Relaxed structures from a DFT study of Mo(CH2CHCH2)Cp(CO)2 adsorbed on Mo(110) precovered with 11.4 H per nm²

They can include metastable forms and reference structures, such as a clean host or a free molecule. Learned potentials proposed many of the starting structures, and made any amorphous part.

A slab (C10H30Mo101O2), relaxed in rev-vdW-DF2 with the first 50 atoms held:
143
Lattice="13.6343 0 0 -4.5448 12.8545 0 0 0 25" pbc="T T F"
Mo 0 0 6
Mo 2.727 0 6
Mo 5.454 0 6
Mo 8.181 0 6
Mo 10.907 0 6
Mo -0.909 2.571 6
Mo 1.818 2.571 6
Mo 4.545 2.571 6
Mo 7.272 2.571 6
Mo 9.998 2.571 6
Mo -1.818 5.142 6
Mo 0.909 5.142 6
Mo 3.636 5.142 6
Mo 6.363 5.142 6
Mo 9.089 5.142 6
Mo -2.727 7.713 6
Mo 0 7.713 6
Mo 2.727 7.713 6
Mo 5.454 7.713 6
Mo 8.181 7.713 6
Mo -3.636 10.284 6
Mo -0.909 10.284 6
Mo 1.818 10.284 6
Mo 4.545 10.284 6
Mo 7.272 10.284 6
Mo 0.909 1.286 8.226
Mo 3.636 1.286 8.226
Mo 6.363 1.286 8.226
Mo 9.089 1.286 8.226
Mo 11.816 1.286 8.226
Mo 0 3.856 8.226
Mo 2.727 3.856 8.226
Mo 5.454 3.856 8.226
Mo 8.181 3.856 8.226
Mo 10.907 3.856 8.226
Mo -0.909 6.427 8.226
Mo 1.818 6.427 8.226
Mo 4.545 6.427 8.226
Mo 7.272 6.427 8.226
Mo 9.999 6.427 8.226
Mo -1.818 8.998 8.226
Mo 0.909 8.998 8.226
Mo 3.636 8.998 8.226
Mo 6.363 8.998 8.226
Mo 9.089 8.998 8.226
Mo -2.727 11.569 8.226
Mo 0 11.569 8.226
Mo 2.727 11.569 8.226
Mo 5.454 11.569 8.226
Mo 8.181 11.569 8.226
Mo 4.576 2.569 10.447
Mo 10.016 2.557 10.445
Mo -1.8 5.124 10.446
Mo 0.907 5.147 10.437
Mo 9.091 5.123 10.437
Mo 3.647 5.166 10.421
Mo 2.74 7.716 10.437
Mo 5.463 7.716 10.442
Mo 8.169 7.697 10.443
Mo 10.907 7.699 10.446
Mo -0.914 10.277 10.429
Mo 4.55 10.282 10.444
Mo 9.963 10.262 10.437
Mo 5.424 0.024 10.513
Mo 8.166 0.019 10.465
Mo -0.859 2.548 10.472
Mo 1.846 2.582 10.458
Mo 7.283 2.553 10.451
Mo 6.374 5.135 10.461
Mo 0.003 7.707 10.452
Mo 1.805 10.289 10.456
Mo 7.27 10.276 10.453
Mo -4.52 12.822 10.464
Mo -1.817 12.848 10.459
Mo 6.394 12.823 10.455
Mo 2.798 3.959 12.501
Mo 11.836 1.249 12.587
Mo 9.145 1.262 12.637
Mo 8.236 3.816 12.641
Mo 10.932 3.803 12.633
Mo 5.524 3.855 12.564
Mo 10.006 6.33 12.605
Mo 1.847 6.467 12.621
Mo 4.612 6.456 12.641
Mo 9.105 8.937 12.618
Mo 0.958 9.01 12.603
Mo 3.666 8.974 12.643
Mo 6.411 8.959 12.636
Mo -2.671 11.497 12.575
Mo 2.804 11.54 12.607
Mo 5.494 11.536 12.623
Mo 0.031 3.8 12.702
Mo -0.857 6.42 12.651
Mo 7.301 6.394 12.66
Mo -1.816 8.883 12.653
Mo 0.026 11.572 12.736
Mo 6.314 1.219 12.806
Mo 0.931 1.276 12.847
Mo 3.505 1.402 12.763
Mo 8.244 11.604 12.832
H -3.179 9.936 13.606
H -0.475 9.895 13.561
H 7.799 0.32 13.662
H 10.423 0.344 13.723
H 12.165 2.904 13.734
H 6.792 2.977 13.69
H 11.34 5.445 13.676
H 0.425 5.534 13.741
H 5.842 5.505 13.738
H 3.173 5.678 13.708
H 10.192 7.883 13.723
H 4.061 10.639 13.713
H 6.757 10.594 13.71
H 1.423 10.699 13.704
H 9.481 2.92 13.758
H 8.568 5.479 13.756
H 2.184 8.107 13.754
H 4.932 8.088 13.763
H 7.653 8.075 13.756
H -1.102 7.754 13.974
C 4.74 0.31 14.185
C -3.892 12.507 14.205
C 3.437 2.952 14.502
C 0.893 2.555 14.685
H 3.147 4.023 14.654
C 2.298 2.052 14.771
H 0.83 3.666 14.813
O 8.702 11.97 14.818
O 5.695 0.843 14.876
Mo -1.805 12.528 14.877
H 4.354 2.761 15.075
H 0.202 2.092 15.4
H -0.931 9.619 15.603
H 2.451 1.463 15.727
H -3.515 10.284 16.017
C -1.289 10.53 16.073
C -2.646 10.868 16.308
H 0.611 11.643 16.529
C -0.473 11.583 16.587
C -2.682 12.131 16.98
C -1.327 12.556 17.169
H -3.582 12.645 17.309
H 3.545 0.625 17.643

A slab (C10H30Mo101O2), relaxed in rev-vdW-DF2 with the first 50 atoms held:
143
Lattice="13.6343 0 0 -4.5448 12.8545 0 0 0 25" pbc="T T F"
Mo 0 0 6
Mo 2.727 0 6
Mo 5.454 0 6
Mo 8.181 0 6
Mo 10.907 0 6
Mo -0.909 2.571 6
Mo 1.818 2.571 6
Mo 4.545 2.571 6
Mo 7.272 2.571 6
Mo 9.998 2.571 6
Mo -1.818 5.142 6
Mo 0.909 5.142 6
Mo 3.636 5.142 6
Mo 6.363 5.142 6
Mo 9.089 5.142 6
Mo -2.727 7.713 6
Mo 0 7.713 6
Mo 2.727 7.713 6
Mo 5.454 7.713 6
Mo 8.181 7.713 6
Mo -3.636 10.284 6
Mo -0.909 10.284 6
Mo 1.818 10.284 6
Mo 4.545 10.284 6
Mo 7.272 10.284 6
Mo 0.909 1.286 8.226
Mo 3.636 1.286 8.226
Mo 6.363 1.286 8.226
Mo 9.089 1.286 8.226
Mo 11.816 1.286 8.226
Mo 0 3.856 8.226
Mo 2.727 3.856 8.226
Mo 5.454 3.856 8.226
Mo 8.181 3.856 8.226
Mo 10.907 3.856 8.226
Mo -0.909 6.427 8.226
Mo 1.818 6.427 8.226
Mo 4.545 6.427 8.226
Mo 7.272 6.427 8.226
Mo 9.999 6.427 8.226
Mo -1.818 8.998 8.226
Mo 0.909 8.998 8.226
Mo 3.636 8.998 8.226
Mo 6.363 8.998 8.226
Mo 9.089 8.998 8.226
Mo -2.727 11.569 8.226
Mo 0 11.569 8.226
Mo 2.727 11.569 8.226
Mo 5.454 11.569 8.226
Mo 8.181 11.569 8.226
Mo 2.739 0.015 10.44
Mo 12.668 2.547 10.422
Mo 0.922 5.15 10.444
Mo 6.353 5.139 10.443
Mo 2.731 7.733 10.428
Mo 5.459 7.717 10.429
Mo 0.005 7.752 10.434
Mo -3.613 10.268 10.45
Mo 1.812 10.328 10.446
Mo 4.542 10.293 10.434
Mo 7.282 10.288 10.445
Mo 6.342 12.848 10.448
Mo 3.62 12.853 10.443
Mo 9.086 12.85 10.445
Mo 5.44 0.018 10.459
Mo 1.787 2.579 10.469
Mo 4.521 2.593 10.467
Mo 7.255 2.558 10.456
Mo 9.97 2.563 10.455
Mo 9.088 5.119 10.48
Mo 11.805 5.125 10.47
Mo 3.609 5.163 10.472
Mo -2.709 7.702 10.484
Mo 8.194 7.693 10.461
Mo -0.914 10.304 10.453
Mo 11.824 1.244 12.609
Mo 0.888 1.308 12.63
Mo 6.26 1.292 12.638
Mo 9.068 1.323 12.647
Mo 3.574 1.377 12.646
Mo -0.113 3.8 12.58
Mo 5.408 3.906 12.641
Mo -0.844 6.421 12.568
Mo 4.547 6.508 12.603
Mo 7.287 6.487 12.64
Mo 6.318 9.008 12.627
Mo 9.037 9.023 12.614
Mo 0.905 9.069 12.635
Mo 3.642 9.064 12.614
Mo -2.729 11.583 12.596
Mo 2.711 11.618 12.629
Mo 5.42 11.574 12.605
Mo 8.187 11.572 12.632
Mo 8.123 3.939 12.655
Mo 2.685 3.981 12.736
Mo 10.062 6.441 12.71
Mo 1.784 6.551 12.702
Mo -0.044 11.555 12.721
Mo 10.763 3.822 12.832
Mo -1.86 8.949 12.76
H 7.683 2.163 13.619
H 2.213 0.277 13.67
H -0.369 2.182 13.737
H 2.35 2.368 13.737
H 6.818 4.83 13.706
H 3.343 7.441 13.718
H 6 7.351 13.741
H 5.072 9.926 13.732
H 7.691 9.865 13.679
H 2.408 9.968 13.711
H 9.58 10.776 13.722
H 6.864 12.424 13.703
H 1.41 12.511 13.743
H 4.153 12.49 13.705
H 5.04 2.219 13.756
H 4.21 4.863 13.754
H 8.724 7.313 13.758
H -1.553 10.826 13.792
H 1.018 7.761 13.95
H 0.286 10.186 13.988
C 0.414 5.136 14.061
C -2.177 7.159 14.229
C 10.612 2.098 14.385
O 1.738 5.22 14.377
H 9.652 1.575 14.696
C 9.269 4.14 14.72
O -2.162 8.393 14.712
H 11.428 1.494 14.842
H 8.43 3.484 15.037
C 10.591 3.505 14.974
Mo -1.431 5.37 14.977
H 9.155 5.138 15.158
H 10.968 3.483 16.001
H -0.05 7.736 16.23
H 1.185 5.355 16.555
C -0.509 6.815 16.582
C 0.134 5.557 16.741
C -1.884 6.652 16.937
H 10.996 7.433 16.912
C -0.838 4.61 17.158
C 11.548 5.302 17.297
H -0.653 3.557 17.361
H 10.6 4.87 17.609

A slab (C10H30Mo101O2), relaxed in rev-vdW-DF2 with the first 50 atoms held:
143
Lattice="13.6343 0 0 -4.5448 12.8545 0 0 0 25" pbc="T T F"
Mo 0 0 6
Mo 2.727 0 6
Mo 5.454 0 6
Mo 8.181 0 6
Mo 10.907 0 6
Mo -0.909 2.571 6
Mo 1.818 2.571 6
Mo 4.545 2.571 6
Mo 7.272 2.571 6
Mo 9.998 2.571 6
Mo -1.818 5.142 6
Mo 0.909 5.142 6
Mo 3.636 5.142 6
Mo 6.363 5.142 6
Mo 9.089 5.142 6
Mo -2.727 7.713 6
Mo 0 7.713 6
Mo 2.727 7.713 6
Mo 5.454 7.713 6
Mo 8.181 7.713 6
Mo -3.636 10.284 6
Mo -0.909 10.284 6
Mo 1.818 10.284 6
Mo 4.545 10.284 6
Mo 7.272 10.284 6
Mo 0.909 1.286 8.226
Mo 3.636 1.286 8.226
Mo 6.363 1.286 8.226
Mo 9.089 1.286 8.226
Mo 11.816 1.286 8.226
Mo 0 3.856 8.226
Mo 2.727 3.856 8.226
Mo 5.454 3.856 8.226
Mo 8.181 3.856 8.226
Mo 10.907 3.856 8.226
Mo -0.909 6.427 8.226
Mo 1.818 6.427 8.226
Mo 4.545 6.427 8.226
Mo 7.272 6.427 8.226
Mo 9.999 6.427 8.226
Mo -1.818 8.998 8.226
Mo 0.909 8.998 8.226
Mo 3.636 8.998 8.226
Mo 6.363 8.998 8.226
Mo 9.089 8.998 8.226
Mo -2.727 11.569 8.226
Mo 0 11.569 8.226
Mo 2.727 11.569 8.226
Mo 5.454 11.569 8.226
Mo 8.181 11.569 8.226
Mo 1.807 2.532 10.437
Mo 12.718 2.538 10.419
Mo 9.993 2.565 10.425
Mo 0.898 5.134 10.434
Mo 9.093 5.15 10.44
Mo 2.781 7.744 10.412
Mo 8.206 7.713 10.432
Mo -3.616 10.27 10.448
Mo 1.822 10.29 10.45
Mo 4.561 10.292 10.445
Mo 7.291 10.274 10.447
Mo 3.631 12.848 10.438
Mo 6.368 12.831 10.435
Mo 9.089 12.815 10.438
Mo 5.433 0.019 10.484
Mo 4.532 2.574 10.49
Mo 7.243 2.582 10.459
Mo -1.792 5.127 10.464
Mo 3.671 5.142 10.489
Mo 6.362 5.138 10.505
Mo -2.694 7.698 10.457
Mo 0.02 7.706 10.454
Mo 5.49 7.71 10.451
Mo -0.898 10.282 10.452
Mo -1.81 12.85 10.472
Mo 1.9 6.483 12.541
Mo 0.923 1.232 12.609
Mo 9.115 1.198 12.589
Mo 11.819 1.205 12.604
Mo 6.391 1.321 12.622
Mo 8.214 3.743 12.62
Mo 2.653 3.833 12.598
Mo 10.918 3.769 12.576
Mo 7.347 6.383 12.633
Mo 10.087 6.4 12.619
Mo 0.968 8.969 12.635
Mo 3.69 8.991 12.631
Mo 6.435 8.984 12.613
Mo 9.17 8.964 12.644
Mo -2.677 11.513 12.646
Mo 0.032 11.532 12.627
Mo 2.756 11.548 12.643
Mo 5.493 11.531 12.636
Mo 8.217 11.504 12.635
Mo -0.002 3.723 12.682
Mo -0.865 6.342 12.741
Mo 4.581 6.443 12.727
Mo -1.744 8.925 12.651
Mo 3.654 1.379 12.823
Mo 5.439 3.963 12.97
H 5.051 0.289 13.625
H 9.533 2.847 13.641
H 8.719 5.425 13.573
H 2.179 0.29 13.696
H 10.382 0.33 13.722
H 13.124 0.294 13.679
H 7.671 0.376 13.694
H 12.069 2.824 13.72
H 11.237 5.419 13.737
H 2.26 8.122 13.732
H 7.723 8.095 13.694
H 4.996 8.16 13.741
H -1.401 10.608 13.73
H 4.037 10.647 13.733
H 6.762 10.63 13.739
H 9.494 10.62 13.745
H 1.312 10.66 13.734
H -0.473 8.036 13.769
H 10.428 8.058 13.755
H 0.695 2.515 13.945
C 1.245 5.144 14.01
O -0.052 5.062 14.371
C 3.529 3.101 14.481
C 6.943 3.28 14.597
H 8.033 3.618 14.618
C 6.138 5.643 14.557
H 7.2 6.061 14.641
Mo 3.056 5.059 14.866
O 3.72 1.962 14.98
H 6.886 2.302 15.097
C 6.047 4.28 15.09
H 5.484 6.361 15.073
H 5.417 4.041 15.941
H 0.993 6.923 16.062
H 3.532 7.824 16.269
C 1.849 6.349 16.411
C 3.188 6.822 16.512
C 1.821 4.983 16.834
H 0.941 4.345 16.854
C 3.98 5.752 17.013
C 3.145 4.615 17.2
H 5.046 5.8 17.218
H 3.457 3.637 17.559

A slab (C10H30Mo101O2), relaxed in rev-vdW-DF2 with the first 50 atoms held:
143
Lattice="13.6343 0 0 -4.5448 12.8545 0 0 0 25" pbc="T T F"
Mo 0 0 6
Mo 2.727 0 6
Mo 5.454 0 6
Mo 8.181 0 6
Mo 10.907 0 6
Mo -0.909 2.571 6
Mo 1.818 2.571 6
Mo 4.545 2.571 6
Mo 7.272 2.571 6
Mo 9.998 2.571 6
Mo -1.818 5.142 6
Mo 0.909 5.142 6
Mo 3.636 5.142 6
Mo 6.363 5.142 6
Mo 9.089 5.142 6
Mo -2.727 7.713 6
Mo 0 7.713 6
Mo 2.727 7.713 6
Mo 5.454 7.713 6
Mo 8.181 7.713 6
Mo -3.636 10.284 6
Mo -0.909 10.284 6
Mo 1.818 10.284 6
Mo 4.545 10.284 6
Mo 7.272 10.284 6
Mo 0.909 1.286 8.226
Mo 3.636 1.286 8.226
Mo 6.363 1.286 8.226
Mo 9.089 1.286 8.226
Mo 11.816 1.286 8.226
Mo 0 3.856 8.226
Mo 2.727 3.856 8.226
Mo 5.454 3.856 8.226
Mo 8.181 3.856 8.226
Mo 10.907 3.856 8.226
Mo -0.909 6.427 8.226
Mo 1.818 6.427 8.226
Mo 4.545 6.427 8.226
Mo 7.272 6.427 8.226
Mo 9.999 6.427 8.226
Mo -1.818 8.998 8.226
Mo 0.909 8.998 8.226
Mo 3.636 8.998 8.226
Mo 6.363 8.998 8.226
Mo 9.089 8.998 8.226
Mo -2.727 11.569 8.226
Mo 0 11.569 8.226
Mo 2.727 11.569 8.226
Mo 5.454 11.569 8.226
Mo 8.181 11.569 8.226
Mo 10.008 2.543 10.445
Mo 4.543 2.562 10.447
Mo 7.249 2.557 10.421
Mo 0.915 5.144 10.42
Mo 6.354 5.144 10.444
Mo 2.742 7.715 10.443
Mo 0.007 7.75 10.433
Mo 1.834 10.3 10.444
Mo 4.554 10.29 10.437
Mo 7.293 10.277 10.437
Mo -1.813 12.849 10.443
Mo 0.91 12.846 10.444
Mo 6.381 12.848 10.45
Mo 13.611 0.007 10.465
Mo 1.807 2.577 10.451
Mo 12.688 2.586 10.504
Mo -1.812 5.144 10.464
Mo 3.643 5.137 10.457
Mo 9.089 5.112 10.459
Mo -2.69 7.701 10.469
Mo 5.47 7.697 10.452
Mo 8.222 7.675 10.466
Mo -3.591 10.265 10.458
Mo -0.896 10.287 10.453
Mo 3.643 12.849 10.462
Mo 8.108 3.756 12.502
Mo 0.97 1.234 12.602
Mo 6.364 1.208 12.644
Mo 9.11 1.22 12.561
Mo 3.67 1.266 12.64
Mo 2.731 3.814 12.649
Mo 5.446 3.817 12.625
Mo -0.819 6.412 12.58
Mo 1.862 6.454 12.623
Mo 0.939 9.021 12.57
Mo 3.743 9.025 12.635
Mo 6.432 8.997 12.618
Mo 9.13 9 12.587
Mo -2.68 11.545 12.619
Mo 0.045 11.541 12.647
Mo 5.495 11.535 12.64
Mo 8.221 11.535 12.636
Mo -0.01 3.817 12.724
Mo 4.594 6.441 12.664
Mo 7.335 6.418 12.703
Mo 2.768 11.529 12.679
Mo 11.86 1.349 12.803
Mo 10.743 3.942 12.767
Mo 10.018 6.412 12.846
Mo -1.83 8.931 12.847
H 1.339 4.84 13.546
H 3.256 5.426 13.605
H 3.107 7.53 13.617
H 2.232 0.348 13.71
H 10.364 0.318 13.688
H 13.212 0.262 13.658
H 7.664 0.361 13.74
H 1.241 2.795 13.728
H 6.603 2.822 13.724
H 5.849 5.508 13.738
H 0.606 7.423 13.667
H 7.683 8.142 13.726
H 5.069 8.196 13.724
H 9.512 10.633 13.721
H -1.383 10.681 13.724
H 6.776 10.659 13.741
H 4.933 0.36 13.763
H 3.987 2.924 13.757
H 1.305 10.625 13.753
H 4.025 10.676 13.803
C 12.181 3.141 14.182
C -2.185 7.217 14.207
C 9.265 3.498 14.51
H 8.158 3.413 14.657
C 8.793 6.03 14.683
C 9.733 4.871 14.775
H 7.725 5.718 14.812
O -2.032 8.378 14.825
O 12.006 2.061 14.872
Mo -1.505 5.239 14.874
H 9.75 2.696 15.083
H 8.998 6.837 15.397
H 1.53 5.437 15.593
H 10.342 4.93 15.729
C 0.553 5.441 16.066
H -0.005 7.61 16.052
C -0.242 6.586 16.326
H 0.186 3.261 16.477
C -0.142 4.295 16.558
C -1.433 6.16 16.994
C -1.352 4.738 17.154
H -2.231 6.812 17.34
H 11.536 4.094 17.616

A slab (C10H30Mo101O2), relaxed in rev-vdW-DF2 with the first 50 atoms held:
143
Lattice="13.6343 0 0 -4.5448 12.8545 0 0 0 27.5" pbc="T T F"
Mo 0 0 6
Mo 2.727 0 6
Mo 5.454 0 6
Mo 8.181 0 6
Mo 10.907 0 6
Mo -0.909 2.571 6
Mo 1.818 2.571 6
Mo 4.545 2.571 6
Mo 7.272 2.571 6
Mo 9.998 2.571 6
Mo -1.818 5.142 6
Mo 0.909 5.142 6
Mo 3.636 5.142 6
Mo 6.363 5.142 6
Mo 9.089 5.142 6
Mo -2.727 7.713 6
Mo 0 7.713 6
Mo 2.727 7.713 6
Mo 5.454 7.713 6
Mo 8.181 7.713 6
Mo -3.636 10.284 6
Mo -0.909 10.284 6
Mo 1.818 10.284 6
Mo 4.545 10.284 6
Mo 7.272 10.284 6
Mo 0.909 1.286 8.226
Mo 3.636 1.286 8.226
Mo 6.363 1.286 8.226
Mo 9.089 1.286 8.226
Mo 11.816 1.286 8.226
Mo 0 3.856 8.226
Mo 2.727 3.856 8.226
Mo 5.454 3.856 8.226
Mo 8.181 3.856 8.226
Mo 10.907 3.856 8.226
Mo -0.909 6.427 8.226
Mo 1.818 6.427 8.226
Mo 4.545 6.427 8.226
Mo 7.272 6.427 8.226
Mo 9.999 6.427 8.226
Mo -1.818 8.998 8.226
Mo 0.909 8.998 8.226
Mo 3.636 8.998 8.226
Mo 6.363 8.998 8.226
Mo 9.089 8.998 8.226
Mo -2.727 11.569 8.226
Mo 0 11.569 8.226
Mo 2.727 11.569 8.226
Mo 5.454 11.569 8.226
Mo 8.181 11.569 8.226
Mo 1.826 2.566 10.445
Mo -1.809 5.13 10.445
Mo 0.918 5.134 10.449
Mo 3.642 5.136 10.449
Mo 6.369 5.134 10.441
Mo 9.099 5.134 10.447
Mo 0.009 7.706 10.449
Mo 4.556 10.276 10.448
Mo -4.54 12.848 10.449
Mo -1.809 12.849 10.446
Mo 3.644 12.852 10.449
Mo -0.903 2.568 10.459
Mo 4.539 2.57 10.459
Mo 7.276 2.574 10.458
Mo 10.004 2.568 10.458
Mo -2.723 7.71 10.456
Mo 2.728 7.712 10.456
Mo 5.471 7.707 10.45
Mo 8.186 7.708 10.456
Mo -3.63 10.287 10.453
Mo -0.896 10.276 10.45
Mo 1.827 10.277 10.453
Mo 7.279 10.278 10.454
Mo 0.92 12.848 10.452
Mo 6.364 12.851 10.455
Mo 0.97 1.242 12.621
Mo 6.398 1.247 12.649
Mo 9.13 1.247 12.647
Mo 3.652 1.264 12.616
Mo 0.028 3.837 12.606
Mo 5.484 3.846 12.623
Mo 8.188 3.857 12.615
Mo -0.843 6.382 12.623
Mo 1.847 6.393 12.623
Mo 4.606 6.386 12.617
Mo 7.323 6.399 12.592
Mo 10.034 6.406 12.609
Mo -1.768 8.966 12.64
Mo 3.675 8.982 12.618
Mo -2.693 11.544 12.603
Mo 2.783 11.522 12.621
Mo 5.488 11.543 12.606
Mo 8.238 11.543 12.647
Mo 0.024 11.559 12.642
Mo 11.857 1.262 12.655
Mo 2.756 3.836 12.664
Mo 10.918 3.844 12.653
Mo 0.967 8.966 12.654
Mo 6.384 8.984 12.662
Mo 9.128 8.955 12.662
H 7.672 0.338 13.738
H 4.919 0.357 13.733
H 10.405 0.355 13.736
H 13.146 0.354 13.737
H 1.317 2.932 13.721
H 4.055 2.922 13.717
H 6.767 2.936 13.715
H 9.477 2.944 13.714
H 12.218 2.932 13.719
H 3.129 5.483 13.738
H 11.305 5.501 13.729
H -0.478 8.055 13.725
H 2.244 8.055 13.727
H 4.954 8.071 13.731
H 7.679 8.056 13.736
H 10.42 8.058 13.73
H 1.323 10.636 13.724
H 6.763 10.644 13.725
H 9.498 10.629 13.738
H -1.413 10.662 13.72
H -0.071 9.862 15.936
H -2.772 10.098 15.892
C -2.197 9.443 16.542
C -0.772 9.313 16.561
C -0.436 8.32 17.521
C -2.732 8.523 17.496
O 3.873 0.189 17.688
H 9.849 8.362 17.707
H 0.57 7.992 17.772
C -1.644 7.833 18.098
C -0.974 11.981 18.065
Mo -1.495 10.186 18.615
H -1.721 7.066 18.865
C -3.117 11.149 19.108
O -4.102 11.715 19.373
H 1.316 10.577 19.506
C 0.335 10.802 19.928
H 0.218 11.819 20.303
H -0.04 8.727 20.49
C -0.418 9.752 20.511
C -1.744 10.012 20.936
H -2.359 9.184 21.292
H -1.987 10.985 21.366
